Relaxed crystal structures

Tl2Te3 (Pnma), relaxed in r2SCAN:
{"group": "Pnma", "cell": {"a": 15.962, "b": 10.159, "c": 4.458}, "sites": [["Te", "4c", 0.9832, 0.25, 0.1984], ["Te", "4c", 0.1232, 0.25, 0.8003], ["Te", "4c", 0.2606, 0.25, 0.2098], ["Tl", "8d", 0.1226, 0.965, 0.2849]]}

K2Te3 (Pnma), relaxed in r2SCAN:
{"group": "Pnma", "cell": {"a": 16.056, "b": 10.193, "c": 4.677}, "sites": [["Te", "4c", 0.9822, 0.25, 0.1903], ["Te", "4c", 0.1226, 0.25, 0.8215], ["Te", "4c", 0.2597, 0.25, 0.2042], ["K", "8d", 0.1228, 0.9709, 0.2849]]}

Tl2Te2Se (Pnma), relaxed in r2SCAN:
{"group": "Pnma", "cell": {"a": 15.529, "b": 10.052, "c": 4.314}, "sites": [["Te", "4c", 0.9897, 0.25, 0.2086], ["Te", "4c", 0.1329, 0.25, 0.7969], ["Se", "4c", 0.2616, 0.25, 0.1985], ["Tl", "8d", 0.1321, 0.9587, 0.2696]]}

Tl2Te3 (Pnma), relaxed in r2SCAN:
{"group": "Pnma", "cell": {"a": 10.17, "b": 9.812, "c": 7.192}, "sites": [["Te", "4c", 0.4045, 0.25, 0.4903], ["Te", "4c", 0.2938, 0.25, 0.0785], ["Te", "4c", 0.1707, 0.25, 0.7052], ["Tl", "8d", 0.0906, 0.0235, 0.2885]]}

Tl2Te2Se (Pnma), relaxed in r2SCAN:
{"group": "Pnma", "cell": {"a": 9.857, "b": 9.924, "c": 6.94}, "sites": [["Se", "4c", 0.4181, 0.25, 0.5093], ["Te", "4c", 0.3016, 0.25, 0.0808], ["Te", "4c", 0.1889, 0.25, 0.6997], ["Tl", "8d", 0.0771, 0.027, 0.2712]]}

Tl2Te3 (Cmcm), relaxed in r2SCAN:
{"group": "Cmcm", "cell": {"a": 9.026, "b": 9.746, "c": 8.483}, "sites": [["Tl", "8g", 0.2242, 0.4231, 0.25], ["Te", "4a", 0, 0, 0], ["Te", "8f", 0, 0.3008, 0.583]]}

Tl2Te3 (Immm), relaxed in r2SCAN:
{"group": "Immm", "cell": {"a": 4.332, "b": 8.424, "c": 9.669}, "sites": [["Tl", "4i", 0, 0, 0.2956], ["Te", "2b", 0, 0.5, 0.5], ["Te", "4g", 0, 0.2561, 0]]}

Tl2Te3 (Pbam), relaxed in r2SCAN:
{"group": "Pbam", "cell": {"a": 6.977, "b": 10.487, "c": 4.978}, "sites": [["Tl", "4g", 0.2346, 0.158, 0], ["Te", "2b", 0, 0, 0.5], ["Te", "4h", 0.099, 0.3842, 0.5]]}

Tl2Te3 (Pnma), relaxed in r2SCAN:
{"group": "Pnma", "cell": {"a": 8.385, "b": 8.418, "c": 10.318}, "sites": [["Tl", "4c", 1.0748, 0.25, 0.5547], ["Tl", "4c", 0.4904, 0.25, 0.5846], ["Te", "4c", 0.4407, 0.25, 0.2573], ["Te", "8d", 0.2253, 0.9988, 0.3276]]}
